Relaxed structures: P-3m1 PdTe2(0001) on Fm-3m Rb2TeCl6(111)

3 cells of PdTe2(0001) on 1 of Rb2TeCl6(111), with [01-10] along [10-1]; the film is strained by +2.1% and +2.1% in the plane and −2.5% along its normal. The learned potential PET-MAD placed the film on the substrate, for up to three pairs of terminations. DFT then relaxed up to 6 Å on each side of the interface, with the rest of the substrate held and the rest of the film rigid, and the same atoms of each slab alone.

The interface (24 Cl, 9 Pd, 8 Rb and 22 Te atoms), relaxed in r2SCAN+rVV10:
63
Lattice="7.1728 0 0 -3.5864 6.2118 0 0 0 50.4" pbc="T T F"
Cl 1.83 1.064 6.968
Cl 5.35 1.055 6.974
Cl 3.591 4.108 6.958
Rb 0.004 4.142 7.239
Te 0.007 0.001 8.377
Cl 0.004 2.054 9.909
Cl -1.8 5.184 9.91
Cl 1.812 5.183 9.908
Rb 3.587 2.071 9.953
Rb 0 0 12.853
Cl -1.79 3.108 12.85
Cl 1.79 3.108 12.85
Cl 0 6.208 12.85
Te 3.586 2.071 14.317
Cl 1.79 1.033 15.784
Cl 5.383 1.033 15.784
Rb 0 4.141 15.781
Cl 3.586 4.145 15.784
Cl 0 2.067 18.707
Rb 3.586 2.071 18.709
Cl -1.796 5.178 18.707
Cl 1.796 5.178 18.707
Te 0 4.141 20.173
Rb 0 0 21.638
Cl 3.586 0.004 21.64
Cl 1.796 3.104 21.64
Cl 5.376 3.104 21.64
Rb -0.007 4.134 24.549
Cl 1.75 1.044 24.554
Cl 5.374 0.995 24.56
Cl 3.605 4.155 24.556
Te 3.578 6.205 26.1
Rb 3.572 2.064 27.145
Cl -0.045 2.096 27.515
Cl 1.775 5.12 27.514
Cl -1.751 5.185 27.51
Te 3.582 2.031 30.794
Te -0.004 4.103 30.78
Te 3.581 6.173 30.798
Pd 1.184 2.032 32.098
Pd 4.78 4.108 32.097
Pd 1.193 6.167 32.098
Te 5.984 2.038 33.405
Te 2.387 4.116 33.405
Te -1.202 6.172 33.406
Te 3.565 2.005 35.8
Te -0.021 4.075 35.8
Te 3.565 6.146 35.8
Pd 1.174 2.006 37.119
Pd 4.761 4.077 37.119
Pd 1.174 6.147 37.119
Te 5.959 2.007 38.439
Te 2.373 4.078 38.439
Te -1.214 6.149 38.439
Te 3.562 2.001 40.835
Te -0.024 4.072 40.835
Te 3.562 6.142 40.835
Pd 1.172 2.002 42.134
Pd 4.759 4.073 42.134
Pd 1.172 6.143 42.134
Te 5.954 2.002 43.449
Te 2.368 4.072 43.449
Te -1.219 6.143 43.449

The strained slab of P-3m1 PdTe2(0001) alone (9 Pd and 18 Te atoms), relaxed in r2SCAN+rVV10:
27
Lattice="7.1728 0 0 -3.5864 6.2118 0 0 0 25.92" pbc="T T F"
Te 3.583 2.032 6.633
Te -0.004 4.104 6.634
Te 3.583 6.173 6.634
Pd 1.191 2.033 7.945
Pd 4.778 4.103 7.946
Pd 1.191 6.174 7.946
Te 5.974 2.032 9.244
Te 2.387 4.103 9.244
Te -1.2 6.174 9.243
Te 3.581 2.03 11.638
Te -0.006 4.101 11.638
Te 3.58 6.171 11.638
Pd 1.19 2.032 12.958
Pd 4.776 4.102 12.958
Pd 1.19 6.173 12.958
Te 5.974 2.033 14.278
Te 2.388 4.103 14.278
Te -1.198 6.174 14.278
Te 3.577 2.026 16.674
Te -0.009 4.097 16.674
Te 3.577 6.168 16.674
Pd 1.187 2.027 17.973
Pd 4.774 4.098 17.973
Pd 1.187 6.169 17.973
Te 5.969 2.027 19.287
Te 2.383 4.098 19.287
Te -1.204 6.168 19.287
